Relaxed point defects in Li2CuVO4 (Pmn21)

Each is one defect in a periodic cell, named by the atoms that it adds and removes. Nearby atoms may have rearranged, and its site needn't be the most stable one. Unless it was free, the lattice is the bulk crystal's, which may come from another functional.

Cu in place of one O atom (Cu9Li16O31V8, charge +1), loosely relaxed in r2SCAN:
64
Lattice="6.2823 5.4022 -5.0832 6.2823 -5.4022 -5.0832 -6.2823 5.4022 -5.0832" pbc="T T T"
O 6.249 4.473 -13.595
Li 4.727 3.6 -12.759
Li 7.801 3.592 -12.796
O 3.147 0.955 -10.985
O 9.365 1.142 -11.034
O 3.084 6.277 -11.033
O 7.681 3.622 -10.806
O 4.855 3.725 -10.814
O 1.375 9.036 -10.781
O 6.288 0.633 -10.737
O 1.383 3.575 -10.738
Li 1.51 1.719 -10.205
Li 4.72 1.777 -10.192
Li 7.783 1.78 -10.194
V 6.303 4.439 -10.18
Li 1.548 7.163 -10.247
Cu 3.108 4.391 -10.15
O 6.269 4.332 -8.456
O 6.215 -1.014 -8.434
O -0.031 4.395 -8.427
O 9.365 -0.862 -8.263
O -1.779 7.144 -8.316
O 1.631 7.116 -8.288
O -1.716 1.629 -8.199
O 1.659 1.687 -8.221
O 4.505 1.71 -8.228
O 7.997 1.67 -8.245
O 3.079 4.653 -8.158
O 3.093 -0.744 -8.138
V 9.4 0.815 -7.676
Cu 6.241 0.935 -7.686
Li -1.595 3.525 -7.664
Li 7.86 3.535 -7.655
Li 4.641 3.577 -7.656
V 3.055 6.333 -7.677
Li 4.635 -1.817 -7.621
Li 7.76 -1.829 -7.588
V 3.083 0.915 -7.605
Li 1.526 3.54 -7.618
V -3.135 6.265 -7.622
Cu -0.08 6.31 -7.627
Cu -0.038 0.79 -7.379
O 3.122 1.096 -5.853
O 6.331 0.662 -5.69
O -1.494 3.647 -5.675
O 4.781 3.612 -5.662
O 4.809 -1.72 -5.649
O 1.375 3.458 -5.593
Cu 0.865 1.389 -5.282
Li 4.887 1.711 -5.209
Li -1.734 1.811 -5.154
V 6.234 4.48 -5.155
Li 4.727 -3.588 -5.128
V 6.265 -0.966 -5.076
Cu 3.041 -0.845 -5.093
V -0.038 4.39 -5.075
Cu -3.203 4.464 -5.051
Cu 3.275 4.844 -5.129
Li 2.864 2.616 -4.55
O -1.819 1.74 -3.208
O 1.754 1.731 -3.181
O 3.123 -0.78 -3.094
Cu -0.054 0.898 -2.892
O -0.052 0.686 -0.719

Cu in place of one O atom (Cu9Li16O31V8, charge +3), loosely relaxed in r2SCAN:
64
Lattice="6.2823 5.4022 -5.0832 6.2823 -5.4022 -5.0832 -6.2823 5.4022 -5.0832" pbc="T T T"
O 6.205 4.385 -13.592
Li 7.761 3.504 -12.772
Li 4.684 3.572 -12.682
V 3.141 6.384 -12.581
O 9.423 1.108 -11.02
O 3.141 6.371 -10.866
O 7.686 3.727 -10.822
O 6.345 0.702 -10.728
O 1.435 3.612 -10.695
O 4.848 3.612 -10.695
O 1.476 9.143 -10.723
Li 1.552 1.731 -10.277
Li 4.73 1.731 -10.277
Li 7.798 1.878 -10.158
V 0.036 4.496 -10.178
V 6.247 4.495 -10.178
Li 1.606 7.253 -10.19
Cu 3.141 4.428 -10.125
Cu 9.424 -0.163 -9.722
O 6.359 -1.019 -8.509
O -0.046 4.453 -8.462
O 6.328 4.451 -8.462
O 1.715 7.074 -8.265
O 1.71 1.569 -8.245
O 4.57 1.571 -8.245
O -1.709 7.128 -8.229
O 3.141 -0.951 -8.1
O -1.731 1.785 -8.131
O 8.012 1.783 -8.13
O 3.141 4.581 -8.1
O 9.423 -0.734 -7.978
V 3.14 0.747 -7.786
Li 1.476 3.511 -7.849
Li 4.805 3.512 -7.849
Li 4.803 -1.898 -7.689
V 3.141 6.284 -7.677
Li 7.881 -1.832 -7.599
Cu -0.019 0.888 -7.64
Cu 6.298 0.887 -7.64
Li -1.607 3.655 -7.636
Li 7.888 3.654 -7.636
Cu 0.017 6.326 -7.606
O -3.142 6.32 -5.967
Cu 3.141 3.315 -5.933
O 1.324 3.449 -5.851
O 4.956 3.451 -5.851
O 4.879 -1.675 -5.738
O -0.105 0.73 -5.665
O 6.386 0.73 -5.664
O 6.22 -4.701 -5.645
O -1.475 3.74 -5.641
Cu 3.141 -1.108 -5.277
Li 4.766 -3.524 -5.076
Li -1.606 1.851 -5.106
V 0.015 4.448 -5.143
V 6.266 4.448 -5.144
Li 1.223 1.789 -4.941
Li 5.061 1.791 -4.94
Cu -3.141 4.689 -4.921
O 3.141 -0.725 -3.246
O -1.716 1.672 -3.182
O 1.708 1.725 -3.146
V 3.141 0.888 -2.618
Cu -0.018 0.922 -2.524

Cu in place of one O atom (Cu9Li16O31V8, charge -1), loosely relaxed in r2SCAN:
64
Lattice="6.2823 5.4022 -5.0832 6.2823 -5.4022 -5.0832 -6.2823 5.4022 -5.0832" pbc="T T T"
O 6.311 4.32 -13.633
Li 4.761 3.578 -12.752
Li 7.848 3.582 -12.737
V 3.309 6.322 -12.7
O 3.129 1.109 -11.033
O 9.357 0.906 -10.889
O 3.22 6.592 -10.899
O 4.85 3.499 -10.784
O 7.769 3.639 -10.802
O 1.46 9.028 -10.819
O 6.298 0.689 -10.698
O 1.493 3.728 -10.729
Li 1.462 7.172 -10.275
Li 4.726 1.724 -10.173
Li 1.515 1.819 -10.246
V 6.261 4.346 -10.212
Li 7.849 1.784 -10.095
V 0.038 4.482 -10.139
Cu 3.303 4.566 -10.143
O 6.309 -1.02 -8.417
O 6.325 4.198 -8.444
O 0.036 4.424 -8.408
O 1.712 1.663 -8.266
O -1.672 1.784 -8.349
O -1.698 7.128 -8.295
O 1.726 7.143 -8.284
O 3.179 -0.859 -8.24
O 4.562 1.648 -8.23
O 8.075 1.658 -8.15
O 9.495 -0.761 -8.125
O 3.134 4.633 -8.148
V 3.128 0.828 -7.676
Cu 6.325 0.962 -7.66
Li 1.586 3.531 -7.657
Li 4.705 3.546 -7.682
Li 7.919 3.541 -7.673
Li 7.914 -1.806 -7.633
Li -1.541 3.585 -7.636
Cu 0.006 6.341 -7.597
Li 4.78 -1.789 -7.535
Cu 0.097 0.721 -7.546
V 3.06 6.277 -7.534
O 3.142 0.928 -5.941
O 6.298 -4.708 -5.681
O 1.408 3.618 -5.688
O 4.851 3.626 -5.739
O 4.913 -1.761 -5.638
O 6.253 0.718 -5.643
Cu -1.068 0.99 -5.602
O -1.483 3.694 -5.636
Li 4.742 -3.662 -5.209
Li 1.561 1.749 -5.199
Li 4.696 1.783 -5.165
V 6.291 4.454 -5.188
Cu 3.161 -0.975 -5.075
V -0.005 4.433 -5.066
Cu -3.278 4.754 -5.142
Cu 3.136 4.382 -5.032
Li -2.605 2.572 -4.516
Cu -0.099 0.88 -3.345
O 1.733 1.725 -3.218
O 3.176 -0.743 -3.091
O -1.814 1.781 -2.971
V 3.155 0.935 -2.6

Cu in place of one O atom (Cu9Li16O31V8, charge +2, atomic moments summing to 0.9 μB), loosely relaxed in r2SCAN:
64
Lattice="6.2823 5.4022 -5.0832 6.2823 -5.4022 -5.0832 -6.2823 5.4022 -5.0832" pbc="T T T"
O 6.257 4.482 -13.6
Li 4.735 3.601 -12.757
Li 7.799 3.579 -12.795
O 3.146 0.947 -10.985
O 9.361 1.124 -11.028
O 3.075 6.263 -11.017
O 7.677 3.63 -10.795
O 4.862 3.766 -10.802
O 1.377 9.032 -10.777
O 6.288 0.63 -10.735
O 1.378 3.571 -10.738
Li 1.526 1.725 -10.22
Li 4.725 1.782 -10.202
Li 7.781 1.772 -10.191
Cu 3.095 4.391 -10.151
V 6.31 4.443 -10.15
Li 1.532 7.156 -10.239
O 6.214 -1.033 -8.437
O 6.276 4.321 -8.442
O -0.034 4.396 -8.432
O -1.773 7.134 -8.294
O 1.639 7.104 -8.277
O 9.365 -0.867 -8.25
O -1.737 1.638 -8.173
O 1.686 1.696 -8.207
O 4.523 1.697 -8.222
O 7.984 1.657 -8.233
O 3.084 4.641 -8.154
O 3.097 -0.747 -8.133
V 9.377 0.804 -7.657
Cu 6.244 0.898 -7.685
Li -1.605 3.54 -7.659
V 3.054 6.311 -7.668
Li 4.638 -1.835 -7.616
Li 7.76 -1.838 -7.585
V 3.115 0.903 -7.593
Cu -0.001 0.951 -7.609
Li 7.87 3.525 -7.642
Li 1.532 3.561 -7.612
Li 4.64 3.569 -7.646
V -3.128 6.255 -7.619
Cu -0.067 6.304 -7.626
O 3.111 1.08 -5.841
O 6.323 0.661 -5.693
O 4.79 3.608 -5.655
O -1.508 3.65 -5.671
O 4.802 -1.722 -5.649
O 1.341 3.429 -5.61
Cu 0.853 1.392 -5.34
Li 4.886 1.71 -5.187
V 6.24 4.481 -5.164
Li 4.714 -3.58 -5.139
V 6.261 -0.969 -5.079
Cu 3.041 -0.842 -5.107
Li -1.796 1.847 -5.126
V -0.048 4.385 -5.079
Cu 3.333 4.857 -5.092
Cu -3.215 4.468 -5.042
Li 2.84 2.622 -4.557
O -1.805 1.711 -3.201
O 1.752 1.711 -3.193
O 3.122 -0.782 -3.096
Cu -0.034 0.956 -2.893
O -0.05 0.692 -0.741

Cu in place of one V atom (Cu9Li16O32V7, charge -4), loosely relaxed in r2SCAN:
64
Lattice="6.2823 5.4022 -5.0832 6.2823 -5.4022 -5.0832 -6.2823 5.4022 -5.0832" pbc="T T T"
O 6.283 4.374 -13.468
Li 4.682 3.604 -12.654
Li 7.885 3.604 -12.652
O 3.105 0.973 -10.978
O 9.456 0.961 -10.979
O 1.553 3.507 -10.958
O 3.172 6.423 -10.986
O 6.281 0.831 -10.771
O 1.431 9.101 -10.762
O 4.866 3.709 -10.717
O 7.699 3.708 -10.715
Li 4.684 1.832 -10.212
Li 7.88 1.829 -10.214
Li 1.511 1.898 -10.185
Li 1.574 7.195 -10.189
V 6.283 4.508 -10.137
V 0.001 9.87 -10.13
Cu 2.846 4.412 -10.02
O 6.282 -1 -8.614
O 6.282 4.421 -8.395
O 4.509 1.748 -8.275
O 8.053 1.745 -8.275
O 3.114 -0.747 -8.172
O 9.45 -0.749 -8.171
O -1.707 1.705 -8.221
O 1.706 1.707 -8.222
O -0.002 4.333 -8.166
O 3.221 4.677 -8.155
O -1.759 7.182 -8.189
O 1.756 7.179 -8.188
Cu -0.003 6.218 -7.929
Li 4.731 -1.812 -7.671
Li 7.83 -1.809 -7.662
Li -1.567 3.608 -7.716
Li 1.562 3.609 -7.72
Cu 0.001 0.947 -7.599
V 3.142 0.915 -7.631
V 9.421 0.913 -7.632
Li 4.744 3.549 -7.63
Li 7.82 3.548 -7.632
V 3.186 6.344 -7.627
Cu 6.282 0.414 -7.35
O 4.705 -1.922 -5.886
O 3.112 1.021 -5.901
O 6.289 1.147 -5.663
O -1.478 3.675 -5.719
O 1.474 3.674 -5.72
O 4.854 3.697 -5.677
O 6.284 -4.681 -5.576
O 0.001 0.773 -5.599
V -0.002 4.542 -5.283
Li 4.764 -3.522 -5.1
Cu 6.246 -0.803 -5.137
Li -1.561 1.834 -5.142
Li 1.562 1.835 -5.139
Li 4.713 1.788 -5.109
Cu -3.138 4.479 -5.062
Cu 3.136 4.468 -5.061
Cu 3.449 -0.985 -4.93
O -1.687 1.729 -3.214
O 1.684 1.733 -3.208
O 3.059 -0.721 -3.07
V 3.094 0.946 -2.543
Cu -0.002 0.985 -2.457

Cu in place of one V atom (Cu9Li16O32V7, charge -3, atomic moments summing to 1 μB), loosely relaxed in r2SCAN:
64
Lattice="6.2823 5.4022 -5.0832 6.2823 -5.4022 -5.0832 -6.2823 5.4022 -5.0832" pbc="T T T"
O 6.284 4.389 -13.489
Li 4.686 3.619 -12.673
Li 7.881 3.62 -12.668
O 3.098 0.976 -10.984
O 9.46 0.959 -10.985
O 1.484 3.515 -10.956
O 3.17 6.399 -10.987
O 6.279 0.814 -10.777
O 1.436 9.083 -10.77
O 4.855 3.702 -10.715
O 7.706 3.698 -10.713
Li 4.69 1.814 -10.208
Li 7.873 1.809 -10.21
Li 1.511 1.866 -10.189
Li 1.573 7.184 -10.183
Cu 2.91 4.37 -10.11
V 6.282 4.5 -10.137
V 0.003 9.847 -10.148
O 6.279 -0.921 -8.587
O 6.28 4.434 -8.403
O 4.524 1.744 -8.255
O 8.044 1.743 -8.257
O 3.124 -0.737 -8.177
O 9.443 -0.74 -8.183
O -1.711 1.72 -8.215
O 1.712 1.727 -8.216
O 3.197 4.69 -8.192
O -1.778 7.199 -8.188
O 1.777 7.202 -8.186
O -0.015 4.431 -8.145
Cu 0.004 6.339 -7.882
Li 4.749 -1.789 -7.677
Li 7.815 -1.783 -7.688
Li -1.556 3.635 -7.697
Li 1.537 3.643 -7.708
V 3.144 0.922 -7.631
V 9.421 0.918 -7.632
Cu 0.003 0.957 -7.611
Li 4.721 3.567 -7.644
Li 7.836 3.563 -7.643
V 3.19 6.346 -7.636
Cu 6.281 0.521 -7.316
O 4.778 -1.92 -5.861
O 3.119 0.995 -5.903
O -1.461 3.671 -5.695
O 1.451 3.67 -5.7
O 4.853 3.677 -5.688
O 6.283 -4.705 -5.59
O 0.002 0.755 -5.612
O 6.297 1.014 -5.531
V -0.004 4.545 -5.246
Li 4.758 -3.563 -5.1
Cu 6.264 -0.998 -5.072
Li -1.563 1.823 -5.142
Li 1.566 1.824 -5.145
Li 4.728 1.773 -5.103
Cu -3.14 4.478 -5.072
Cu 3.139 4.457 -5.078
Cu 3.377 -1.034 -5.009
O -1.683 1.743 -3.209
O 1.68 1.748 -3.21
O 3.073 -0.71 -3.101
V 3.088 0.949 -2.553
Cu 0 0.989 -2.47

V in place of one O atom (Cu8Li16O31V9, charge +1, atomic moments summing to 3.6 μB), loosely relaxed in r2SCAN:
64
Lattice="6.2823 5.4022 -5.0832 6.2823 -5.4022 -5.0832 -6.2823 5.4022 -5.0832" pbc="T T T"
O 6.114 4.451 -13.486
O 4.373 6.991 -13.356
Li 4.678 3.244 -12.932
Li 7.827 3.661 -12.819
V 4.855 5.488 -12.2
O 3.237 6.337 -11.113
O 9.367 1.002 -10.976
O 4.901 3.788 -11.019
O 3.184 0.963 -10.916
O 7.743 3.705 -10.865
O 6.268 0.713 -10.742
O 1.421 3.59 -10.697
O 1.37 9.068 -10.686
Li 7.759 1.871 -10.333
Li 4.759 1.884 -10.244
V 6.366 4.525 -10.226
Li 1.636 7.157 -10.216
Li 1.542 1.742 -10.117
V 0.004 4.429 -10.135
Cu 3.14 4.438 -10.139
O 6.218 4.561 -8.503
O 6.327 -0.973 -8.427
O 7.677 1.972 -8.398
O -0.024 4.327 -8.408
O 4.566 1.81 -8.28
O -1.692 6.901 -8.274
O 3.179 -0.703 -8.192
O 3.14 4.697 -8.185
O 1.702 7.169 -8.245
O 9.484 -0.804 -8.078
O 1.733 1.747 -8.104
V 8.948 0.952 -7.793
Li 4.707 3.662 -7.661
Li 4.72 -1.771 -7.607
V 3.214 0.935 -7.63
Cu 6.206 0.907 -7.582
Li -1.613 3.417 -7.643
Li 1.605 3.631 -7.641
Li 7.71 3.692 -7.609
V -3.117 6.205 -7.557
Cu 0.084 6.201 -7.642
V 3.109 6.348 -7.624
Li 7.875 -1.843 -7.548
Cu 0.695 1.097 -6.587
O 3.256 0.964 -5.89
O 6.252 -4.688 -5.678
O 4.849 -1.743 -5.651
O -1.408 3.663 -5.659
O 1.46 3.666 -5.669
O 4.821 3.652 -5.671
O 6.36 0.683 -5.633
Li 4.689 -3.615 -5.079
Li 4.842 1.742 -5.133
Cu -3.154 4.449 -5.102
V 0.02 4.474 -5.082
V 6.22 4.503 -5.069
Cu 3.118 -0.929 -5.01
Li -1.733 1.921 -5.017
Cu 3.15 4.629 -4.992
Li 2.08 2.079 -4.847
O -1.763 1.798 -3.105
O 3.079 -0.844 -3.024
O 1.796 1.726 -3.038
Cu -0.004 1.011 -2.696

V in place of one O atom (Cu8Li16O31V9, charge +3, atomic moments summing to 1.8 μB), loosely relaxed in r2SCAN:
64
Lattice="6.2823 5.4022 -5.0832 6.2823 -5.4022 -5.0832 -6.2823 5.4022 -5.0832" pbc="T T T"
O 6.301 4.286 -13.555
Li 7.874 3.548 -12.772
Li 4.66 3.578 -12.849
O 3.131 6.444 -11.067
O 4.977 3.817 -10.871
O 3.231 0.956 -10.836
O 7.752 3.781 -10.803
O 1.464 9.069 -10.775
O 6.241 0.842 -10.646
O 1.478 3.671 -10.55
Li 1.528 1.706 -10.362
Cu 3.282 4.597 -10.384
V 6.364 4.659 -10.272
Li 7.843 1.897 -10.21
Li 1.567 7.208 -10.181
Li 4.738 1.972 -10.144
V 0.003 4.442 -10.017
Li 1.987 3.546 -8.576
O 6.319 4.573 -8.561
O 6.243 -0.919 -8.299
O 9.295 -0.727 -8.314
O -1.809 1.753 -8.309
O 3.323 4.728 -8.331
O 3.154 -0.672 -8.169
O 4.521 1.806 -8.152
O 7.913 1.767 -8.228
O 0.115 4.147 -8.208
O 1.704 7.065 -8.215
O -1.67 7.058 -8.136
Cu -0.228 0.724 -8
O 1.607 1.788 -8.005
Li -1.82 3.579 -7.762
V 9.326 0.914 -7.711
Li 7.8 3.639 -7.661
Li 4.783 3.684 -7.638
Cu 0.044 6.152 -7.564
V 3.138 6.295 -7.615
Li 4.668 -1.76 -7.516
Li 7.843 -1.773 -7.536
V 3.157 0.941 -7.543
Cu 6.217 0.982 -7.49
V -3.088 6.308 -7.486
V 0.376 2.746 -6.734
O 3.049 6.229 -5.883
O 3.222 0.935 -5.829
O -1.174 3.553 -5.799
O 0.153 1.032 -5.722
O 4.869 3.633 -5.689
O 6.256 -4.716 -5.639
O 4.893 -1.765 -5.549
O 6.289 0.666 -5.513
Li 4.651 -3.701 -5.191
Cu 2.381 4.387 -5.215
V 6.278 4.42 -5.129
Cu -3.069 4.459 -5.053
Cu 3.185 -0.949 -5.028
Li -1.649 1.804 -4.994
Li 4.765 1.813 -5.024
V -0.045 4.669 -4.905
Li 1.799 1.676 -4.774
O 3.073 -0.707 -3.051
O -1.761 1.833 -3.037
O 1.766 1.773 -2.898
Cu -0.037 1.002 -2.566

V in place of one O atom (Cu8Li16O31V9, charge +5, atomic moments summing to 1.8 μB), loosely relaxed in r2SCAN:
64
Lattice="6.2823 5.4022 -5.0832 6.2823 -5.4022 -5.0832 -6.2823 5.4022 -5.0832" pbc="T T T"
O 6.252 4.521 -13.521
Li 7.79 3.481 -12.842
Li 4.722 3.651 -12.666
V 3.141 6.391 -12.644
O 9.423 1.058 -10.97
O 7.754 3.789 -10.907
O 3.141 6.429 -10.92
Li 1.504 1.743 -10.8
Li 4.777 1.743 -10.802
O 6.374 0.738 -10.725
O 1.335 9.109 -10.712
O 1.398 3.626 -10.601
O 4.886 3.626 -10.602
Cu 3.142 4.447 -10.469
Li 7.86 1.913 -10.161
V 6.341 4.54 -10.205
Li 1.608 7.227 -10.171
Li 1.468 3.339 -8.562
Li 4.813 3.337 -8.564
O -0.089 4.403 -8.491
O 6.37 4.402 -8.492
O 6.312 -0.881 -8.438
O 3.139 -0.891 -8.33
O -1.717 1.762 -8.184
O 7.998 1.762 -8.184
O 1.756 7.002 -8.228
O 9.423 -0.723 -7.964
O 3.142 4.366 -7.968
O -1.674 7.145 -8.039
Li 4.774 -1.921 -7.76
Li 7.841 -1.751 -7.583
Cu -0.005 1.022 -7.573
Cu 6.286 1.021 -7.572
Li -1.587 3.611 -7.622
Li 7.868 3.611 -7.622
Cu 0.091 6.208 -7.615
V 3.142 6.225 -7.586
V 3.141 0.499 -7.367
O 1.858 1.739 -7.422
O 4.424 1.739 -7.421
V 3.141 3.142 -6.588
O -3.142 6.219 -5.918
O 4.811 -1.612 -5.825
O 6.19 -4.663 -5.643
O -0.062 0.789 -5.586
O 6.345 0.79 -5.586
O -1.334 3.706 -5.63
O 1.642 3.647 -5.544
O 4.641 3.646 -5.543
Cu 3.141 -0.896 -5.193
Cu -3.141 4.327 -5.192
Li 4.703 -3.488 -5.079
V 6.224 -0.862 -5.122
Li -1.608 1.824 -5.089
V 0.075 4.524 -5.066
V 6.207 4.524 -5.067
Li 1.236 1.859 -4.795
Li 5.046 1.859 -4.793
Cu 3.139 4.843 -4.764
O 3.14 -0.727 -3.22
O -1.756 1.602 -3.145
O 1.672 1.743 -2.957
V 3.14 0.871 -2.554
Cu -0.091 0.805 -2.532

V in place of one O atom (Cu8Li16O31V9, charge +7), loosely relaxed in r2SCAN:
64
Lattice="6.2823 5.4022 -5.0832 6.2823 -5.4022 -5.0832 -6.2823 5.4022 -5.0832" pbc="T T T"
O 6.298 4.358 -13.46
O 3.613 4.709 -13.042
Li 7.875 3.413 -12.687
V 5.287 5.482 -12.567
O 9.414 0.952 -10.895
O 5.821 5.631 -10.942
O 2.934 6.412 -10.933
O 1.465 3.662 -10.78
O 6.141 0.711 -10.745
O 7.715 3.487 -10.726
O 1.45 9.013 -10.738
Li 1.681 1.775 -10.324
Li 7.721 1.651 -10.228
V 0.021 4.392 -10.157
Li 4.619 1.566 -9.984
Li 1.421 7.2 -10.017
Cu 2.827 4.715 -9.948
O 6.416 4.548 -8.519
Li -1.592 8.552 -8.46
O 6.294 -0.94 -8.446
O -0.023 4.158 -8.397
O -1.779 6.777 -8.401
O 1.791 1.866 -8.303
O 2.975 -0.751 -8.191
O 7.773 1.694 -8.217
Cu 0.009 2.165 -8.166
O 3.321 4.647 -8.128
O 1.662 6.982 -8.119
O -1.773 1.715 -8.029
Li 4.684 -1.753 -7.732
O 4.421 1.552 -7.65
Li 7.768 -1.863 -7.599
Li 4.754 3.527 -7.599
Li 7.735 3.505 -7.56
Cu -0.064 6.181 -7.644
V 2.884 0.79 -7.467
Cu 6.232 0.786 -7.485
V 9.149 0.97 -7.534
Li 1.804 3.724 -7.518
Li -1.804 3.756 -7.505
V 3.148 6.287 -7.549
O -3.102 6.237 -5.963
O 4.946 -1.828 -5.783
O 6.329 -4.729 -5.669
O 2.399 0.622 -5.728
O -1.403 3.573 -5.637
O 1.51 3.82 -5.631
O 6.273 0.656 -5.519
O 4.869 3.6 -5.494
Li 4.764 -3.661 -5.406
Li 4.632 1.59 -5.341
Cu 3.291 -1.392 -5.051
Cu -3.111 4.41 -5.052
V 6.343 4.447 -5.149
V -0.018 4.484 -5.091
Li -1.711 1.807 -4.979
V 0.956 -0.503 -4.874
Li 1.808 2.194 -4.908
Cu 3.207 4.587 -4.941
O 2.854 -0.857 -3.219
O 1.68 1.735 -3.102
O -1.772 1.781 -3.051
V 3.053 0.787 -2.592
Cu -0.084 0.961 -2.586

V in place of one O atom (Cu8Li16O31V9, charge -1), loosely relaxed in r2SCAN:
64
Lattice="6.2823 5.4022 -5.0832 6.2823 -5.4022 -5.0832 -6.2823 5.4022 -5.0832" pbc="T T T"
O 6.288 4.253 -13.546
Li 4.668 3.556 -12.782
Li 7.885 3.557 -12.747
O 9.383 0.896 -10.965
O 3.128 6.492 -11.015
O 4.973 3.803 -10.864
O 3.2 1.012 -10.834
O 7.75 3.759 -10.809
O 1.405 9.085 -10.791
O 6.267 0.84 -10.705
O 1.51 3.668 -10.529
Cu 3.283 4.591 -10.371
Li 1.537 1.749 -10.208
Li 7.823 1.863 -10.218
V 6.372 4.688 -10.239
Li 1.543 7.221 -10.181
Li 4.788 1.933 -10.146
V -0.026 4.491 -10.049
Li 1.928 3.597 -8.54
O 6.309 4.522 -8.495
O 6.291 -1.069 -8.353
O -1.76 1.731 -8.269
O 3.324 4.729 -8.295
O 3.133 -0.69 -8.187
O 9.367 -0.74 -8.222
O 7.946 1.742 -8.242
O 4.55 1.789 -8.172
O 0.077 4.081 -8.24
O -1.69 7.062 -8.151
O 1.707 7.083 -8.218
O 1.631 1.802 -8.006
Cu -0.175 0.649 -7.803
Li -1.802 3.584 -7.802
V 9.363 0.905 -7.669
Li 4.775 3.642 -7.654
Li 7.789 3.602 -7.676
Li 4.699 -1.746 -7.562
Cu 6.239 0.814 -7.561
Cu 0.037 6.039 -7.603
V 3.152 6.319 -7.616
Li 7.85 -1.784 -7.546
V 3.147 0.944 -7.538
V -3.108 6.308 -7.488
V 0.336 2.899 -6.653
O 3.201 0.982 -5.805
O -1.326 3.59 -5.838
O 0.123 1.07 -5.712
O 4.791 3.7 -5.678
O 6.266 -4.671 -5.616
O 4.858 -1.79 -5.602
O 6.275 0.762 -5.538
Cu 2.478 4.319 -5.374
Li 4.675 -3.647 -5.139
Cu -3.081 4.442 -5.094
V 6.239 4.455 -5.118
Cu 3.183 -0.935 -5.042
Li 4.745 1.836 -5.044
Li -1.631 1.865 -5.018
V 0.047 4.582 -5.016
Li 1.77 1.771 -4.817
O -1.746 1.84 -3.079
O 3.055 -0.722 -3.043
O 1.753 1.764 -2.937
Cu -0.041 0.973 -2.553

V in place of one O atom (Cu8Li16O31V9, charge +2, atomic moments summing to 2.7 μB), loosely relaxed in r2SCAN:
64
Lattice="6.2823 5.4022 -5.0832 6.2823 -5.4022 -5.0832 -6.2823 5.4022 -5.0832" pbc="T T T"
O 6.307 4.29 -13.545
Li 7.878 3.549 -12.759
Li 4.662 3.587 -12.841
O 3.131 6.448 -11.057
O 4.97 3.796 -10.868
O 3.225 0.961 -10.841
O 7.752 3.759 -10.8
O 1.473 9.078 -10.768
O 6.234 0.854 -10.647
O 1.481 3.674 -10.568
Cu 3.284 4.593 -10.383
Li 1.534 1.714 -10.343
V 6.361 4.639 -10.261
Li 7.833 1.877 -10.207
Li 1.565 7.208 -10.181
Li 4.736 1.962 -10.14
V -0.002 4.45 -10.043
Li 1.953 3.552 -8.598
O 6.32 4.552 -8.545
O 6.238 -0.944 -8.306
O 9.313 -0.715 -8.299
O -1.793 1.765 -8.297
O 0.093 4.19 -8.263
O 3.309 4.717 -8.322
O 3.149 -0.68 -8.162
O 4.521 1.801 -8.155
O 7.926 1.772 -8.227
O 1.706 7.07 -8.213
O -1.683 7.08 -8.146
Cu -0.207 0.739 -7.968
O 1.628 1.775 -8.043
V 9.342 0.923 -7.705
Li -1.782 3.599 -7.734
Li 7.81 3.638 -7.657
Li 7.838 -1.767 -7.563
Li 4.78 3.672 -7.64
Cu 0.034 6.162 -7.557
V 3.134 6.288 -7.612
Li 4.671 -1.767 -7.533
V 3.149 0.939 -7.548
Cu 6.227 0.967 -7.515
V -3.09 6.314 -7.49
V 0.454 2.815 -6.683
O 3.061 6.237 -5.881
O 3.209 0.937 -5.829
O -1.252 3.57 -5.778
O 0.134 0.974 -5.707
O 4.898 3.629 -5.695
O 6.262 -4.706 -5.628
O 4.886 -1.77 -5.57
O 6.287 0.685 -5.526
Li 4.657 -3.692 -5.178
Cu 2.346 4.387 -5.235
Cu -3.04 4.435 -5.053
V 6.29 4.427 -5.119
Cu 3.181 -0.958 -5.026
Li -1.625 1.805 -5.007
Li 4.758 1.812 -5.035
V -0.078 4.66 -4.925
Li 1.776 1.658 -4.774
O 3.084 -0.706 -3.049
O -1.763 1.818 -3.042
O 1.757 1.767 -2.899
Cu -0.042 0.995 -2.553

V in place of one O atom (Cu8Li16O31V9, charge +4, atomic moments summing to 1 μB), loosely relaxed in r2SCAN:
64
Lattice="6.2823 5.4022 -5.0832 6.2823 -5.4022 -5.0832 -6.2823 5.4022 -5.0832" pbc="T T T"
O 6.278 4.501 -13.494
Li 7.828 3.471 -12.811
Li 4.731 3.647 -12.659
V 3.141 6.385 -12.64
O 9.423 1.031 -10.982
O 7.77 3.766 -10.873
O 3.142 6.437 -10.911
Li 1.498 1.741 -10.75
Li 4.784 1.739 -10.754
O 6.376 0.727 -10.7
O 1.33 9.097 -10.717
O 1.392 3.632 -10.609
O 4.892 3.63 -10.611
Cu 3.142 4.452 -10.459
Li 7.88 1.906 -10.16
V 6.349 4.531 -10.207
Li 1.587 7.217 -10.167
Li 1.504 3.418 -8.555
Li 4.776 3.412 -8.559
O -0.099 4.423 -8.491
O 6.377 4.421 -8.49
O 6.285 -0.901 -8.412
O 3.138 -0.916 -8.305
O -1.722 1.768 -8.182
O 8.003 1.768 -8.181
O 1.754 6.994 -8.231
O 9.423 -0.734 -7.955
O 3.14 4.399 -8.026
O -1.675 7.141 -8.011
Li 4.735 -1.929 -7.73
Li 7.831 -1.755 -7.576
Cu -0.005 1.033 -7.604
Cu 6.287 1.031 -7.605
O 1.842 1.756 -7.608
O 4.439 1.753 -7.597
Li -1.594 3.619 -7.633
Li 7.875 3.618 -7.633
Cu 0.093 6.203 -7.596
V 3.14 6.175 -7.609
V -3.142 6.279 -7.615
V 3.138 0.575 -7.476
V 3.148 3.101 -6.532
O -3.142 6.211 -5.89
O 4.795 -1.635 -5.793
O 6.187 -4.674 -5.617
O -0.035 0.781 -5.608
O 6.32 0.782 -5.609
O -1.329 3.692 -5.635
O 1.623 3.625 -5.492
O 4.661 3.626 -5.491
Cu 3.141 -0.75 -5.246
Cu -3.14 4.317 -5.181
Li 4.682 -3.494 -5.078
V 6.216 -0.87 -5.125
Li -1.586 1.814 -5.083
V 0.082 4.5 -5.046
V 6.203 4.504 -5.043
Li 1.272 1.825 -4.792
Li 5.017 1.825 -4.787
Cu 3.136 4.873 -4.758
O 3.14 -0.708 -3.238
O -1.756 1.592 -3.149
O 1.673 1.738 -2.929
Cu -0.094 0.8 -2.513
